Relaxed structures from a DFT study of an ordered monolayer of the thiol C6H6S (R-SH → RS* + ½ H2, R = phenyl) on bare W(110)

They can include metastable forms, forms that only their symmetry keeps from distorting, and reference structures, such as a clean host or a free molecule. Many lattices were held, and may come from another functional. Learned potentials proposed many of the starting structures, and made any amorphous part.

A slab (12 C, 10 H, 2 S and 24 W atoms), relaxed in rev-vdW-DF2 with the first 12 atoms held:
48
Lattice="0 7.7436 0 -5.4756 0 0 0 0 30" pbc="T T F"
W -4.563 1.291 1
W -1.825 1.291 1
W -2.738 3.872 1
W 0 3.872 1
W -3.65 6.453 1
W -0.913 6.453 1
W -2.738 0 3.235
W 0 0 3.235
W -3.65 2.581 3.235
W -0.913 2.581 3.235
W -4.563 5.162 3.235
W -1.825 5.162 3.235
W -4.568 1.284 5.481
W -1.827 1.296 5.488
W -2.748 3.872 5.492
W -0.004 3.861 5.484
W -3.637 6.448 5.499
W -0.902 6.466 5.468
W -0.055 0.029 7.702
W -3.671 2.612 7.691
W -0.855 2.55 7.733
W -4.589 5.181 7.705
W -1.791 5.15 7.669
W -2.72 7.708 7.701
S -2.279 3.558 9.445
S -4.185 6.866 9.514
H -0.951 0.592 10.704
C -2.18 3.594 11.242
H -0.298 4.66 11.229
C -4.609 7.283 11.223
C -0.29 0.269 11.517
H -4.066 2.56 11.489
C -1.101 4.245 11.846
C -3.233 3.062 11.991
H -2.84 6.293 11.988
C -3.743 6.857 12.236
C -0.577 0.574 12.849
H -1.477 1.147 13.085
C -1.083 4.371 13.236
C -3.201 3.198 13.382
C -4.042 7.169 13.563
H -0.249 4.89 13.714
C -5.196 0.154 13.871
H -4.022 2.789 13.976
C -2.134 3.853 14.002
H -3.364 6.842 14.356
H -5.429 0.397 14.911
H -2.12 3.963 15.09

A slab (12 C, 10 H, 2 S and 24 W atoms), relaxed in rev-vdW-DF2 with the first 12 atoms held:
48
Lattice="5.4756 7.7436 0 -3.6504 2.5812 0 0 0 30" pbc="T T F"
W -1.825 1.291 1
W 0.913 1.291 1
W 0 3.872 1
W 2.738 3.872 1
W 1.825 6.453 1
W 4.563 6.453 1
W 0 0 3.235
W -0.913 2.581 3.235
W 1.825 2.581 3.235
W 0.913 5.162 3.235
W 3.65 5.162 3.235
W 2.738 7.744 3.235
W -1.826 1.301 5.477
W 0.913 1.291 5.494
W -0.009 3.866 5.477
W 2.74 3.882 5.477
W 1.826 6.453 5.494
W 4.552 6.45 5.477
W -0.923 2.589 7.693
W 1.823 2.602 7.687
W 0.892 5.157 7.687
W 3.64 5.171 7.693
W 5.448 7.748 7.686
W 2.726 7.768 7.685
S -2.351 3.593 9.484
S 2.212 6.184 9.483
H 0.256 3.824 10.837
H -0.777 6.226 10.829
C 2.787 5.784 11.149
C -1.788 3.184 11.151
C -0.474 3.436 11.557
C 2.992 4.461 11.551
H 5.361 7.675 11.701
H 2.751 7.87 11.706
C -2.741 2.689 12.044
C 2.93 6.846 12.045
C -0.118 3.175 12.881
C -0.295 6.79 12.875
H 0.912 3.347 13.202
H -0.111 5.762 13.193
C -2.375 2.449 13.369
C 3.277 6.577 13.37
C -1.066 2.692 13.789
C 3.489 5.261 13.787
H 3.376 7.406 14.076
H 2.351 9.819 14.072
H -0.776 2.5 14.825
H 0.113 7.631 14.823

A slab (12 C, 10 H, 2 S and 24 W atoms), relaxed in rev-vdW-DF2 with the first 12 atoms held:
48
Lattice="-4.563 5.1624 0 -3.6504 -5.1624 0 0 0 30" pbc="T T F"
W -2.738 -3.872 1
W -6.388 -1.291 1
W -3.65 -1.291 1
W -0.913 -1.291 1
W -4.563 1.291 1
W -1.825 1.291 1
W -4.563 -2.581 3.235
W -1.825 -2.581 3.235
W -5.476 0 3.235
W -2.738 0 3.235
W 0 0 3.235
W -3.65 2.581 3.235
W -2.739 -3.867 5.488
W -6.388 -1.291 5.496
W -3.645 -1.297 5.461
W -0.919 -1.285 5.454
W -4.562 1.29 5.495
W -1.824 1.285 5.493
W -1.845 -2.566 7.701
W -4.585 -2.55 7.7
W -5.431 -0.022 7.687
W -2.716 -0.01 7.71
W -3.694 2.601 7.686
W -4.537 5.131 7.69
S -6.837 0.986 9.46
S -2.308 1.602 9.477
H -4.02 -0.103 11.013
H -1.534 -2.02 11.193
C -6.771 1.09 11.257
C -2.566 1.471 11.257
H -3.84 4.234 11.549
H -4.742 -2.183 11.725
C -3.456 0.504 11.73
C -6.389 2.304 11.836
C -7.183 0.004 12.032
C -5.457 -2.908 12.127
C -3.6 0.337 13.106
C -6.405 2.421 13.226
C -7.19 0.135 13.421
H -4.307 -0.401 13.489
C -1.959 2.074 13.503
H -1.553 -1.794 13.688
H -7.497 -0.713 14.04
C -2.856 1.122 13.993
C -6.801 1.339 14.018
H -5.013 -2.491 14.196
H -2.972 0.986 15.072
H -6.811 1.434 15.107

A slab (12 C, 10 H, 2 S and 28 W atoms), relaxed in rev-vdW-DF2 with the first 14 atoms held:
52
Lattice="-9.1259 2.5812 0 -0.9126 -5.1624 0 0 0 30" pbc="T T F"
W -2.738 -3.872 1
W -9.126 -1.291 1
W -6.388 -1.291 1
W -3.65 -1.291 1
W -0.913 -1.291 1
W -7.301 1.291 1
W -4.563 1.291 1
W -7.301 -2.581 3.235
W -4.563 -2.581 3.235
W -1.825 -2.581 3.235
W -8.213 0 3.235
W -5.476 0 3.235
W -2.738 0 3.235
W 0 0 3.235
W -5.466 -3.871 5.476
W -2.734 -3.869 5.485
W -9.126 -1.29 5.504
W -6.392 -1.297 5.491
W -3.664 -1.3 5.471
W -0.908 -1.269 5.476
W -7.301 1.274 5.489
W -7.301 -2.585 7.709
W -4.564 -2.574 7.652
W -1.827 -2.576 7.683
W -8.243 0.013 7.695
W -5.445 0.028 7.71
W -2.772 -0.02 7.694
W -9.085 2.532 7.711
S -2.327 -4.173 9.428
S -6.773 -0.964 9.473
H -3.656 -2.211 11.04
C -2.727 -4.162 11.182
H -8.879 -1.856 11.249
C -7.207 -0.492 11.155
H -5.578 0.928 11.28
H -0.953 -0.953 11.56
C -3.429 -3.064 11.689
C -8.294 -1.103 11.785
C -6.421 0.464 11.804
C -1.497 -0.101 11.981
C -3.832 -3.078 13.025
C -8.609 -0.734 13.094
C -6.744 0.819 13.116
C -1.897 -0.095 13.319
H -4.386 -2.224 13.427
H -9.463 -1.201 13.591
H -6.142 1.57 13.633
C -3.523 -4.172 13.84
C -7.835 0.224 13.759
H -1.656 -0.953 13.952
H -8.08 0.506 14.786
H -3.84 -4.18 14.885

A slab (12 C, 10 H, 2 S and 28 W atoms), relaxed in rev-vdW-DF2 with the first 14 atoms held:
52
Lattice="4.563 10.3248 0 -3.6504 2.5812 0 0 0 30" pbc="T T F"
W -1.825 1.291 1
W -2.738 3.872 1
W 0 3.872 1
W -0.913 6.453 1
W 1.825 6.453 1
W 0.913 9.034 1
W 3.65 9.034 1
W 0 0 3.235
W -0.913 2.581 3.235
W -1.825 5.162 3.235
W 0.913 5.162 3.235
W 0 7.744 3.235
W 2.738 7.744 3.235
W 1.825 10.325 3.235
W -0.913 6.453 5.417
W -1.815 1.31 5.482
W -2.743 3.87 5.488
W -0.004 3.876 5.507
W 1.828 6.452 5.507
W 0.918 9.037 5.488
W 3.641 9.013 5.482
W 0.912 5.165 7.649
W -1.784 5.189 7.667
W -0.042 7.72 7.664
W 1.826 10.357 7.677
W 0.919 12.876 7.677
W -0.903 2.589 7.761
W 2.728 7.741 7.763
S 0.65 1.513 9.441
S 1.137 8.827 9.439
H -0.081 6.827 11.1
C 0.615 1.695 11.236
H 0.684 3.86 11.163
C 1.223 8.548 11.217
H 1.481 12.462 11.539
H 2.521 10.241 11.558
C 0.675 2.971 11.804
C 0.496 7.485 11.761
C -3.04 3.12 12.02
C 1.962 9.42 12.017
C 0.516 7.298 13.143
C 0.725 3.081 13.194
C -2.979 3.246 13.409
C 1.974 9.219 13.399
H -0.059 6.479 13.583
H 0.761 4.072 13.654
C 0.726 1.933 13.996
H -2.967 2.347 14.03
C 1.253 8.161 13.961
H 2.553 9.892 14.036
H 1.261 8.012 15.043
H 0.774 2.028 15.083

A slab (12 C, 10 H, 2 S and 28 W atoms), relaxed in rev-vdW-DF2 with the first 14 atoms held:
52
Lattice="0 7.7436 0 -6.3882 2.5812 0 0 0 30" pbc="T T F"
W -1.825 1.291 1
W -5.476 3.872 1
W -2.738 3.872 1
W 0 3.872 1
W -3.65 6.453 1
W -0.913 6.453 1
W -4.563 9.034 1
W 0 0 3.235
W -3.65 2.581 3.235
W -0.913 2.581 3.235
W -4.563 5.162 3.235
W -1.825 5.162 3.235
W -5.476 7.744 3.235
W -2.738 7.744 3.235
W -1.82 1.278 5.486
W -5.489 3.882 5.499
W -2.724 3.861 5.499
W -0.005 3.884 5.486
W -3.666 6.449 5.476
W -0.913 6.453 5.494
W -4.548 9.038 5.476
W -6.316 2.558 7.684
W -3.682 2.608 7.659
W -4.531 5.135 7.658
W -1.895 5.185 7.682
W -5.444 7.749 7.712
W -2.771 7.737 7.712
W -0.913 2.581 7.806
S -1.306 0.81 9.47
S -0.521 4.353 9.474
H -2.918 5 10.945
H -5.303 2.831 10.982
C -0.995 0.767 11.235
C -0.849 4.458 11.234
H -3.046 1.26 11.716
C -6.102 3.042 11.701
C -2.128 4.803 11.678
H -5.198 6.533 11.749
C -2.052 1.033 12.112
C -6.191 6.792 12.129
C -5.88 3.001 13.079
C -2.357 4.905 13.051
H -3.352 5.184 13.412
C -1.811 0.993 13.486
H -4.883 2.757 13.456
C -0.05 4.314 13.498
C -0.536 0.685 13.969
C -1.323 4.662 13.96
H -2.627 1.201 14.183
H -5.631 6.703 14.209
H -0.357 0.647 15.046
H -1.508 4.75 15.033

A slab (6 C, 5 H, 1 S and 16 W atoms), relaxed in rev-vdW-DF2 with the first 8 atoms held:
28
Lattice="5.4756 0 0 -1.8252 5.1624 0 0 0 30" pbc="T T F"
W 0.913 1.291 1
W 3.65 1.291 1
W 0 3.872 1
W 2.738 3.872 1
W 0 0 3.235
W 2.738 0 3.235
W -0.913 2.581 3.235
W 1.825 2.581 3.235
W 0.911 1.287 5.512
W 3.66 1.282 5.457
W -0.001 3.872 5.491
W 2.741 3.875 5.511
W 1.852 2.567 7.644
W 2.76 0.007 7.706
W 5.427 0.032 7.708
W -0.904 2.56 7.704
S -0.374 4.128 9.519
C -1.575 4.842 10.694
H 1.231 1.596 10.807
H 2.797 2.997 10.772
C 0.418 0.975 11.193
C 2.882 4.013 11.173
C -0.48 1.455 12.147
C 2.001 4.498 12.138
H -0.388 2.478 12.521
H 1.203 3.858 12.519
C 3.96 0.643 12.616
H 3.257 1.028 13.359

A slab (6 C, 5 H, 1 S and 16 W atoms), relaxed in rev-vdW-DF2 with the first 8 atoms held:
28
Lattice="-5.4756 0 0 -0.9126 -5.1624 0 0 0 30" pbc="T T F"
W -5.476 -3.872 1
W -2.738 -3.872 1
W -3.65 -1.291 1
W -0.913 -1.291 1
W -4.563 -2.581 3.235
W -1.825 -2.581 3.235
W -2.738 0 3.235
W 0 0 3.235
W -5.477 -3.853 5.484
W -2.746 -3.879 5.475
W -3.653 -1.29 5.504
W -0.912 -1.291 5.489
W -6.387 -5.158 7.702
W -3.678 -5.127 7.652
W -4.532 -2.591 7.688
W -1.854 -2.605 7.701
S -0.57 -1.544 9.506
H -3.51 -0.739 10.685
C -5.055 -2.24 10.86
H -1.006 -3.821 11.234
C -3.874 -1.603 11.251
C -5.558 -3.337 11.567
C -3.181 -2.082 12.363
C -4.865 -3.794 12.688
H -2.249 -1.598 12.667
C -3.675 -3.174 13.084
H -5.251 -4.648 13.249
H -3.132 -3.541 13.958

A slab (6 C, 5 H, 1 S and 16 W atoms), relaxed in rev-vdW-DF2 with the first 8 atoms held:
28
Lattice="5.4756 0 0 -1.8252 5.1624 0 0 0 30" pbc="T T F"
W 0.913 1.291 1
W 3.65 1.291 1
W 0 3.872 1
W 2.738 3.872 1
W 0 0 3.235
W 2.738 0 3.235
W -0.913 2.581 3.235
W 1.825 2.581 3.235
W 0.912 1.29 5.502
W 3.652 1.289 5.489
W -0.012 3.881 5.461
W 2.738 3.873 5.502
W 1.789 2.606 7.638
W 2.714 0.005 7.71
W 4.55 2.602 7.71
W -1.784 5.133 7.72
S 4.136 0.946 9.489
H -1.019 4.59 10.777
C 4.551 0.648 11.221
C -1.643 5.028 11.564
H 2.872 1.832 11.904
C 3.732 1.223 12.198
C -1.358 4.819 12.916
H -0.494 4.209 13.193
C 4.029 1.006 13.543
C 5.133 0.225 13.903
H 3.394 1.452 14.313
H 5.361 0.059 14.958
